Relaxed structures from a DFT study of Ti(NMe2)4 adsorbed on bare NiAl(110)

They can include metastable forms and reference structures, such as a clean host or a free molecule. Learned potentials proposed many of the starting structures, and made any amorphous part.

A slab (Al32C8H24N4Ni32Ti), relaxed in r2SCAN+rVV10 with the first 32 atoms held:
101
Lattice="11.4299 0 0 -5.7149 8.0822 0 0 0 30" pbc="T T F"
Al 1.429 0 5
Al 4.286 0 5
Al 7.144 0 5
Al 10.001 0 5
Ni 0 2.021 5
Ni 2.857 2.021 5
Ni 5.715 2.021 5
Ni 8.572 2.021 5
Al -1.429 4.041 5
Al 1.429 4.041 5
Al 4.286 4.041 5
Al 7.144 4.041 5
Ni -2.857 6.062 5
Ni 0 6.062 5
Ni 2.857 6.062 5
Ni 5.715 6.062 5
Ni 0 0 7.021
Ni 2.857 0 7.021
Ni 5.715 0 7.021
Ni 8.572 0 7.021
Al -1.429 2.021 7.021
Al 1.429 2.021 7.021
Al 4.286 2.021 7.021
Al 7.144 2.021 7.021
Ni -2.857 4.041 7.021
Ni 0 4.041 7.021
Ni 2.857 4.041 7.021
Ni 5.715 4.041 7.021
Al -4.286 6.062 7.021
Al -1.429 6.062 7.021
Al 1.429 6.062 7.021
Al 4.286 6.062 7.021
Al 1.429 0.001 9.003
Al 4.287 0.017 9.033
Al 7.144 0.001 9.01
Ni 2.85 2.034 8.994
Ni 5.726 2.033 8.996
Al -1.429 4.042 9.046
Al 4.286 4.042 9.035
Ni 5.723 6.049 8.995
Ni 2.847 6.051 8.996
Al 4.285 8.067 9.033
Ni -0.045 2.023 9.055
Ni 8.612 2.023 9.052
Al 1.406 4.041 9.053
Al 7.167 4.043 9.054
Ni -2.813 6.061 9.056
Ni -0.039 6.061 9.051
Ni 2.84 0.011 10.899
Ni 5.732 0.012 10.905
Ni 2.869 4.042 10.942
Ni 5.704 4.043 10.943
Ni -5.697 8.074 10.899
Ni 2.842 8.074 10.905
Ni -2.784 4.04 11.003
Ni -0.072 4.045 11.003
Al 1.433 2.032 11.06
Al 4.285 2.016 11.12
Al 7.144 2.041 11.078
Al 1.43 6.044 11.078
Al 4.288 6.069 11.121
Al 7.14 6.052 11.062
Al 10.013 1.985 11.488
Al -1.438 6.101 11.487
N 10.026 1.866 13.47
N -1.444 6.224 13.469
H 8.804 0.138 13.632
H 1.581 3.519 13.568
H 7.013 4.555 13.587
H -0.227 7.958 13.622
H 0.695 1.568 13.664
H 7.919 1.668 13.711
H 0.662 6.43 13.711
H -3.545 6.515 13.664
H 11.16 0.101 13.789
Ti -1.416 4.045 13.823
H -2.585 7.985 13.784
C -0.244 1.17 14.045
C 8.843 1.172 14.007
C -2.607 6.917 14.044
C -0.264 6.926 14.003
C 1.492 3.854 14.6
C 7.111 4.229 14.621
H 6.505 3.317 14.726
H 2.102 4.765 14.69
N 8.493 3.967 14.969
N 0.113 4.126 14.955
H 8.885 1.136 15.101
H -0.242 1.272 15.139
H -2.607 6.818 15.138
H -0.307 6.968 15.096
H 1.929 3.092 15.263
H 6.676 4.995 15.28
C 8.573 3.429 16.314
C 0.047 4.673 16.298
H 7.834 2.63 16.45
H 0.789 5.473 16.419
H -1.873 3.01 16.525
H -0.933 5.095 16.517
H 0.272 3.906 17.054
H 8.357 4.203 17.067

A slab (Al32C8H24N4Ni32Ti), relaxed in r2SCAN+rVV10 with the first 32 atoms held:
101
Lattice="11.4299 0 0 -5.7149 8.0822 0 0 0 30" pbc="T T F"
Al 1.429 0 5
Al 4.286 0 5
Al 7.144 0 5
Al 10.001 0 5
Ni 0 2.021 5
Ni 2.857 2.021 5
Ni 5.715 2.021 5
Ni 8.572 2.021 5
Al -1.429 4.041 5
Al 1.429 4.041 5
Al 4.286 4.041 5
Al 7.144 4.041 5
Ni -2.857 6.062 5
Ni 0 6.062 5
Ni 2.857 6.062 5
Ni 5.715 6.062 5
Ni 0 0 7.021
Ni 2.857 0 7.021
Ni 5.715 0 7.021
Ni 8.572 0 7.021
Al -1.429 2.021 7.021
Al 1.429 2.021 7.021
Al 4.286 2.021 7.021
Al 7.144 2.021 7.021
Ni -2.857 4.041 7.021
Ni 0 4.041 7.021
Ni 2.857 4.041 7.021
Ni 5.715 4.041 7.021
Al -4.286 6.062 7.021
Al -1.429 6.062 7.021
Al 1.429 6.062 7.021
Al 4.286 6.062 7.021
Ni -0.001 2.016 8.998
Ni 2.859 2.018 8.994
Ni 5.712 2.029 9.015
Ni 8.573 2.018 8.998
Al -1.429 4.041 9.022
Al 1.427 4.042 9.022
Ni -0.001 6.061 8.982
Al -4.29 8.08 9.039
Al -1.427 8.077 9.023
Al 1.427 8.078 9.022
Al 4.289 8.08 9.034
Al 4.303 4.044 9.055
Al 7.128 4.043 9.051
Ni -2.905 6.056 9.061
Ni 2.905 6.053 9.059
Ni 5.716 6.064 9.082
Ni 5.714 0.017 10.94
Ni -2.845 4.029 10.915
Ni -0.002 4.03 10.928
Ni 2.844 4.024 10.915
Ni -2.846 8.08 10.921
Ni 2.849 8.077 10.916
Ni 5.708 8.051 10.933
Ni 5.718 4.059 11.02
Al -1.419 2.005 11.109
Al 1.416 2.005 11.106
Al 4.281 2.026 11.102
Al 7.15 2.025 11.085
Al -1.398 6.064 11.064
Al 1.398 6.065 11.059
Al -4.259 6.049 11.459
Al 4.255 6.047 11.458
H -2.724 4.366 13.443
H 2.776 4.273 13.458
N -4.012 6.05 13.527
N 3.979 6.021 13.54
H 2.918 7.837 13.56
H -3.023 7.904 13.598
H 6.777 1.412 13.808
H 1.891 5.757 13.776
H -4.757 8.016 13.831
H 4.384 1.571 13.946
H -1.934 5.868 13.883
H 4.634 8.018 13.866
C 2.827 5.226 13.991
C -2.855 5.286 14.018
Ti 5.709 5.009 14.059
C -3.883 7.41 14.072
C 3.776 7.378 14.071
H 7.799 2.809 14.152
N 5.721 3.138 14.366
C 6.893 2.294 14.459
C 4.544 2.362 14.695
H 3.646 2.973 14.738
H -2.962 5.062 15.089
H 2.877 5.062 15.078
H 3.571 7.346 15.145
H -3.724 7.381 15.153
H 7.028 1.927 15.489
H 4.668 1.87 15.671
H 5.611 7.576 15.842
N 5.727 5.459 15.961
C 5.658 6.776 16.573
H 5.915 3.48 16.669
C 5.831 4.494 17.043
H 4.774 6.857 17.223
H -4.894 6.954 17.212
H 4.954 4.551 17.706
H 6.71 4.706 17.67

A slab (Al32C8H24N4Ni32Ti), relaxed in rev-vdW-DF2 with the first 32 atoms held:
101
Lattice="11.5225 0 0 -5.7612 8.1476 0 0 0 30.243" pbc="T T F"
Al 1.441 0 5.041
Al 4.321 0 5.041
Al 7.202 0 5.041
Al 10.082 0 5.041
Ni 0 2.037 5.041
Ni 2.88 2.037 5.041
Ni 5.761 2.037 5.041
Ni 8.641 2.037 5.041
Al -1.441 4.074 5.041
Al 1.441 4.074 5.041
Al 4.321 4.074 5.041
Al 7.202 4.074 5.041
Ni -2.88 6.111 5.041
Ni 0 6.111 5.041
Ni 2.88 6.111 5.041
Ni 5.761 6.111 5.041
Ni 0 0 7.078
Ni 2.88 0 7.078
Ni 5.761 0 7.078
Ni 8.641 0 7.078
Al -1.441 2.037 7.078
Al 1.441 2.037 7.078
Al 4.321 2.037 7.078
Al 7.202 2.037 7.078
Ni -2.88 4.074 7.078
Ni 0 4.074 7.078
Ni 2.88 4.074 7.078
Ni 5.761 4.074 7.078
Al -4.321 6.111 7.078
Al -1.441 6.111 7.078
Al 1.441 6.111 7.078
Al 4.321 6.111 7.078
Al 1.44 0.001 9.077
Al 4.322 0.015 9.105
Al 7.202 0.001 9.084
Ni -0.043 2.041 9.123
Ni 8.679 2.04 9.117
Ni 2.872 2.051 9.066
Ni 5.773 2.05 9.068
Al -1.44 4.074 9.126
Al 1.415 4.073 9.132
Al 4.321 4.074 9.11
Al 7.228 4.076 9.132
Ni -2.837 6.108 9.123
Ni -0.037 6.109 9.117
Ni 2.869 6.099 9.067
Ni 5.771 6.097 9.066
Al 4.32 8.134 9.105
Ni 2.867 0.014 10.986
Ni 5.773 0.014 10.993
Ni 2.893 4.075 11.034
Ni 5.749 4.074 11.035
Ni -5.748 8.135 10.986
Ni 2.869 8.136 10.993
Ni -2.798 4.071 11.105
Ni -0.081 4.079 11.105
Al 1.44 2.047 11.156
Al 4.319 2.032 11.226
Al 7.207 2.055 11.175
Al 1.435 6.095 11.174
Al 4.323 6.117 11.226
Al 7.203 6.103 11.158
Al 10.096 1.995 11.599
Al -1.452 6.155 11.599
N 10.114 1.884 13.592
H 1.536 3.61 13.636
H 7.112 4.551 13.648
N -1.462 6.267 13.592
H 8.905 0.134 13.759
H 0.704 1.595 13.765
H 7.997 1.666 13.812
H 0.656 6.484 13.805
H -3.573 6.561 13.77
H -0.251 8.016 13.759
H 11.261 0.114 13.904
H -2.605 8.04 13.907
Ti -1.434 4.076 13.957
C 8.931 1.18 14.127
C -0.277 6.97 14.124
C -0.238 1.192 14.161
C -2.63 6.962 14.164
C 1.476 3.912 14.69
C 7.178 4.244 14.7
H 6.564 3.327 14.805
H 2.089 4.83 14.795
N 8.553 3.99 15.095
N 0.102 4.162 15.094
H 8.96 1.155 15.23
H -0.302 6.992 15.229
H -0.225 1.294 15.263
H 1.942 3.124 15.316
H 6.717 5.03 15.333
H -2.64 6.86 15.266
C 8.603 3.477 16.455
C 0.059 4.669 16.456
H 7.859 2.669 16.587
H 0.803 5.478 16.587
H -1.933 3.064 16.702
H -0.926 5.08 16.71
H 0.308 3.876 17.189
H 8.359 4.268 17.193

A slab (Al32C8H24N4Ni32Ti), relaxed in vdW-DF2 with the first 32 atoms held:
101
Lattice="11.7522 0 0 -5.8761 8.3101 0 0 0 30.846" pbc="T T F"
Al 1.469 0 5.141
Al 4.407 0 5.141
Al 7.346 0 5.141
Al 10.283 0 5.141
Ni 0 2.078 5.141
Ni 2.938 2.078 5.141
Ni 5.876 2.078 5.141
Ni 8.814 2.078 5.141
Al -1.469 4.155 5.141
Al 1.469 4.155 5.141
Al 4.407 4.155 5.141
Al 7.346 4.155 5.141
Ni -2.938 6.233 5.141
Ni 0 6.233 5.141
Ni 2.938 6.233 5.141
Ni 5.876 6.233 5.141
Ni 0 0 7.219
Ni 2.938 0 7.219
Ni 5.876 0 7.219
Ni 8.814 0 7.219
Al -1.469 2.078 7.219
Al 1.469 2.078 7.219
Al 4.407 2.078 7.219
Al 7.346 2.078 7.219
Ni -2.938 4.155 7.219
Ni 0 4.155 7.219
Ni 2.938 4.155 7.219
Ni 5.876 4.155 7.219
Al -4.407 6.233 7.219
Al -1.469 6.233 7.219
Al 1.469 6.233 7.219
Al 4.407 6.233 7.219
Ni 2.924 2.092 9.243
Ni 5.891 2.091 9.242
Ni 2.923 6.22 9.242
Ni 5.89 6.218 9.243
Al 1.469 0 9.279
Al 4.407 0.012 9.29
Al 7.345 0 9.285
Ni -0.033 2.086 9.268
Ni 8.841 2.083 9.263
Al -1.469 4.155 9.333
Al 1.433 4.154 9.338
Al 4.407 4.155 9.307
Al 7.38 4.157 9.338
Ni -2.905 6.224 9.268
Ni -0.027 6.227 9.263
Al 4.407 8.299 9.29
Ni 2.95 0.001 11.23
Ni 5.862 0 11.233
Ni 8.827 0 11.233
Ni 5.865 8.309 11.23
Ni 2.942 4.156 11.277
Ni 5.871 4.154 11.276
Al 1.456 2.082 11.381
Al 7.359 2.088 11.392
Ni -2.833 4.152 11.379
Ni -0.105 4.158 11.379
Al -4.394 6.229 11.38
Al 1.454 6.222 11.392
Al 4.405 2.076 11.459
Al 4.408 6.234 11.459
Al 10.295 2.023 11.982
Al -1.483 6.287 11.983
N 10.287 1.921 13.994
N -1.476 6.386 13.995
H 1.494 3.667 14.078
H 7.308 4.656 14.066
H 9.049 0.181 14.199
H 0.648 1.589 14.187
H 8.159 1.709 14.206
H 0.654 6.591 14.205
H -3.588 6.726 14.19
H -0.231 8.122 14.202
H 11.421 0.132 14.336
H -2.602 8.179 14.34
Ti -1.476 4.153 14.436
C 9.075 1.224 14.54
C -0.26 7.078 14.541
C -0.288 1.202 14.581
C -2.65 7.109 14.584
C 1.471 3.963 15.125
C 7.326 4.35 15.11
H 6.711 3.441 15.195
H 2.084 4.871 15.222
H 9.094 1.224 15.635
N 8.703 4.09 15.568
N 0.09 4.216 15.578
H -0.278 7.076 15.637
H -0.28 1.311 15.673
H 1.943 3.172 15.726
H 6.852 5.136 15.716
H -2.658 6.998 15.676
C 8.694 3.591 16.954
C 0.09 4.706 16.967
H 7.963 2.779 17.062
H 0.819 5.519 17.085
H -2.084 3.202 17.245
H -0.886 5.092 17.254
H 0.371 3.907 17.669
H 8.41 4.386 17.659
